Relaxed surfaces of Bi5S7 (C2/m)

Miller indices refer to the conventional cell with roughly a = 13.4 Å, b = 4.1 Å, c = 12.1 Å, beta = 105.4°. A slab's termination, or an adsorbate's site, needn't be the most stable one. Unless it was free, the lattice is the bulk crystal's, which may come from another functional.

A (001) slab (5 Bi and 7 S atoms), relaxed in r2SCAN+rVV10 with the first 3 atoms held:
12
Lattice="4.1369 0 0 -2.0684 6.5497 0 0 0 24.2609" pbc="T T F"
S 0 4.664 10.539
S 0 1.313 12.116
Bi 2.068 3.037 12.561
S 2.068 5.145 7.279
Bi 0 3.599 8.169
S 2.068 1.62 8.882
Bi 2.068 6.526 9.592
S 0 4.735 13.996
Bi 0 0.098 14.627
S 2.068 1.942 15.087
Bi 0 3.76 16.436
S 2.068 5.33 17.127

A (101) slab (15 Bi and 21 S atoms), relaxed in r2SCAN+rVV10 with the first 12 atoms held:
36
Lattice="4.1369 0 0 0 19.8738 0 0 0 24.9533" pbc="T T F"
S 2.068 18.583 10.98
S 0 2.483 11.214
S 0 6.133 11.839
Bi 2.068 8.059 12.07
Bi 2.068 16.232 12.388
Bi 0 0 12.477
S 0 9.937 12.477
Bi 2.068 3.642 12.565
Bi 2.068 11.815 12.883
S 0 13.74 13.115
S 0 17.39 13.74
S 2.068 1.291 13.974
S 0 13.055 7.264
S 2.068 16.984 7.343
S 2.068 0.83 8.262
Bi 2.068 14.392 8.436
Bi 0 2.446 8.519
Bi 0 17.898 8.82
S 2.068 4.63 9.03
Bi 0 10.868 8.997
Bi 0 6.389 9.232
S 2.068 8.488 9.4
S 2.068 12.137 10.079
S 0 15.693 10.303
S 0 4.181 14.65
S 2.068 7.736 14.875
S 2.068 11.386 15.553
Bi 0 13.484 15.721
S 2.068 15.244 15.923
Bi 0 9.006 15.956
Bi 0 1.975 16.133
Bi 0 17.428 16.435
Bi 2.068 5.481 16.518
S 2.068 19.043 16.691
S 2.068 2.889 17.61
S 0 6.819 17.69

A (201) slab (30 Bi and 42 S atoms), relaxed in r2SCAN+rVV10 with the first 30 atoms held:
72
Lattice="8.2737 0 0 -2.0684 14.9806 0 0 0 29.384" pbc="T T F"
S 2.068 0.875 11.49
S 6.205 0.875 11.49
S 0 9.621 12.205
S 4.137 9.621 12.205
S 0 3.386 12.92
S 4.137 3.386 12.92
Bi 2.068 11.337 13.069
Bi 6.205 11.337 13.069
Bi 0 0.756 13.695
Bi 4.137 0.756 13.695
S 0 13.143 13.774
S 4.137 13.143 13.774
S 2.068 6.981 14.091
S 6.205 6.981 14.091
Bi 2.068 4.261 14.692
Bi 6.205 4.261 14.692
S 2.068 1.54 15.293
S 6.205 1.54 15.293
S 2.068 10.358 15.61
S 6.205 10.358 15.61
Bi 0 7.765 15.689
Bi 4.137 7.765 15.689
Bi 0 12.164 16.315
Bi 4.137 12.164 16.315
S 0 5.135 16.464
S 4.137 5.135 16.464
S 2.068 13.881 17.179
S 6.205 13.881 17.179
S 2.068 7.646 17.894
S 6.205 7.646 17.894
S 6.178 5.024 7.829
S 0.032 14.17 7.903
S 4.052 14.184 7.866
Bi -0.155 6.713 8.246
Bi 4.292 6.807 8.212
Bi 3.493 11.605 8.324
S 6.25 8.551 8.624
Bi 0.376 11.649 8.571
S 2.061 8.865 8.797
S 0.133 2.747 8.899
S 4.046 2.696 8.872
Bi 4.147 0.086 9.515
Bi 6.153 14.654 9.598
Bi 6.282 3.428 10.305
S 6.249 12.229 10.363
S 2.094 12.255 10.391
Bi 2.027 3.314 10.615
S 4.104 6.107 10.647
S 0.007 6.096 10.71
Bi 2.083 8 11.267
Bi 6.207 7.946 11.47
Bi 6.203 0.575 17.914
Bi 2.054 0.521 18.117
S 0.032 2.414 18.737
S 4.13 2.425 18.674
Bi 2.109 5.207 18.769
S -0.025 11.247 18.993
S 4.093 11.272 19.021
Bi 6.129 5.093 19.079
Bi 4.189 8.848 19.786
Bi -0.01 8.435 19.869
S 0.091 5.825 20.512
S 4.004 5.774 20.485
S 0.008 14.637 20.587
Bi 1.692 11.853 20.813
S 4.092 14.951 20.76
Bi 4.292 1.808 21.138
Bi -1.425 11.897 21.06
Bi -0.155 1.714 21.172
S 2.036 9.332 21.481
S 6.29 9.318 21.517
S 6.233 3.497 21.555

A (10-1) slab (30 Bi and 42 S atoms), relaxed in r2SCAN+rVV10 with the first 28 atoms held:
72
Lattice="8.2737 0 0 0 15.0851 0 0 0 29.2806" pbc="T T F"
S 2.068 3.242 12.17
S 6.205 3.242 12.17
Bi 2.068 10.785 12.17
Bi 6.205 10.785 12.17
S 0 9.159 13.294
S 4.137 9.159 13.294
S 0 15.066 13.397
S 4.137 15.066 13.397
Bi 2.068 6.96 13.498
Bi 6.205 6.96 13.498
Bi 0 2.638 13.995
Bi 4.137 2.638 13.995
S 0 5.493 14.507
S 4.137 5.493 14.507
S 2.068 11.776 14.774
S 6.205 11.776 14.774
Bi 2.068 14.631 15.286
Bi 6.205 14.631 15.286
Bi 0 10.309 15.782
Bi 4.137 10.309 15.782
S 2.068 2.203 15.884
S 6.205 2.203 15.884
S 2.068 8.11 15.987
S 6.205 8.11 15.987
Bi 0 6.484 17.11
Bi 4.137 6.484 17.11
S 0 14.027 17.11
S 4.137 14.027 17.11
Bi 8.273 14.232 6.925
S 0.002 7.535 7.131
S 2.035 4.414 8.488
S 6.239 4.419 8.491
S 1.855 13.693 8.647
S 6.421 13.69 8.652
Bi 1.908 7.08 8.807
Bi 6.384 7.084 8.809
Bi 4.138 11.633 8.875
Bi 8.273 11.643 8.852
S 4.138 1.227 9.469
S 0 1.397 9.529
S 2.213 9.939 9.501
S 6.065 9.943 9.48
Bi 0.002 3.986 10.212
Bi 4.134 4.122 10.259
S 0.013 6.926 10.67
Bi 2.092 0.338 10.832
Bi 6.182 0.344 10.838
S 4.118 6.634 11.049
S 4.138 12.592 11.26
S 0.003 12.408 11.478
S 2.065 4.861 17.803
S 6.204 4.677 18.02
S 6.224 10.635 18.231
Bi 4.16 1.84 18.443
Bi 8.25 1.846 18.449
S 2.056 10.343 18.611
Bi 6.208 13.147 19.021
Bi 2.067 13.283 19.069
S 2.069 0.787 19.752
S 6.204 0.957 19.811
S 4.278 7.326 19.801
S 8.129 7.33 19.78
Bi 2.069 5.626 20.428
Bi 6.205 5.636 20.406
Bi 0.16 10.189 20.474
Bi 3.958 10.185 20.472
S 0.214 3.575 20.634
S 3.921 3.578 20.629
S 0.033 12.855 20.792
S 4.103 12.85 20.789
S 2.066 9.734 22.15
Bi 2.069 3.037 22.356

A (201) slab (45 Bi and 63 S atoms), relaxed in r2SCAN+rVV10 with the first 45 atoms held:
108
Lattice="12.4106 0 0 -2.0684 14.9806 0 0 0 29.384" pbc="T T F"
S 2.068 0.875 11.49
S 6.205 0.875 11.49
S 10.342 0.875 11.49
S 0 9.621 12.205
S 4.137 9.621 12.205
S 8.274 9.621 12.205
S 0 3.386 12.92
S 4.137 3.386 12.92
S 8.274 3.386 12.92
Bi 2.068 11.337 13.069
Bi 6.205 11.337 13.069
Bi 10.342 11.337 13.069
Bi 0 0.756 13.695
Bi 4.137 0.756 13.695
Bi 8.274 0.756 13.695
S 0 13.143 13.774
S 4.137 13.143 13.774
S 8.274 13.143 13.774
S 2.068 6.981 14.091
S 6.205 6.981 14.091
S 10.342 6.981 14.091
Bi 2.068 4.261 14.692
Bi 6.205 4.261 14.692
Bi 10.342 4.261 14.692
S 2.068 1.54 15.293
S 6.205 1.54 15.293
S 10.342 1.54 15.293
S 2.068 10.358 15.61
S 6.205 10.358 15.61
S 10.342 10.358 15.61
Bi 0 7.765 15.689
Bi 4.137 7.765 15.689
Bi 8.274 7.765 15.689
Bi 0 12.164 16.315
Bi 4.137 12.164 16.315
Bi 8.274 12.164 16.315
S 0 5.135 16.464
S 4.137 5.135 16.464
S 8.274 5.135 16.464
S 2.068 13.881 17.179
S 6.205 13.881 17.179
S 10.342 13.881 17.179
S 2.068 7.646 17.894
S 6.205 7.646 17.894
S 10.342 7.646 17.894
S 10.413 5.047 7.847
S 1.982 5.057 7.832
S 8.22 14.232 7.908
S 4.198 14.259 7.876
S -0.02 14.029 7.97
Bi -0.001 6.738 8.186
Bi 3.867 6.821 8.195
Bi 8.503 6.87 8.195
Bi 7.708 11.598 8.409
Bi 4.637 11.68 8.364
S 0.018 2.537 8.824
S 2.26 8.746 8.764
S 10.142 8.758 8.764
S 6.246 8.931 8.76
S 4.237 2.734 8.912
S 8.166 2.734 8.883
Bi 0.022 11.667 9.115
Bi 8.304 0.116 9.516
Bi 2.074 14.936 9.541
Bi 10.265 14.881 9.654
Bi 10.379 3.495 10.25
Bi 2.065 3.396 10.329
S 10.306 12.205 10.399
S 6.159 12.263 10.364
S 2.098 12.356 10.445
S 4.182 6.098 10.638
S 8.219 6.085 10.618
Bi 6.172 3.347 10.67
S -0.01 6.136 10.695
Bi 6.212 8.023 11.219
Bi 2.105 7.94 11.378
Bi 10.314 7.94 11.372
Bi 2.064 0.571 18.043
Bi 10.268 0.58 17.97
Bi 6.184 0.483 18.196
S 8.314 2.434 18.646
S -0.043 2.427 18.673
Bi 6.226 5.168 18.726
Bi 10.369 5.182 18.749
S 4.183 2.405 18.837
S 8.257 11.014 18.907
S 0.043 11.157 18.949
S 4.215 11.191 19.001
Bi 2.039 4.845 19.301
Bi 0.157 8.53 19.797
Bi 4.054 8.371 19.867
Bi 8.248 8.52 19.934
Bi 10.337 11.777 20.219
S 8.28 5.609 20.426
S -0.139 5.809 20.531
S 4.287 5.764 20.54
S 4.009 14.458 20.608
S 0.053 14.734 20.629
S 8.065 14.891 20.683
Bi 2.645 12.036 20.869
Bi 5.692 11.792 21.035
Bi 12.103 1.855 21.148
Bi 8.929 2.186 21.118
Bi 3.814 1.583 21.243
S 10.351 9.473 21.437
S 2.124 9.204 21.484
S 6.127 9.224 21.536
S 1.987 3.436 21.587
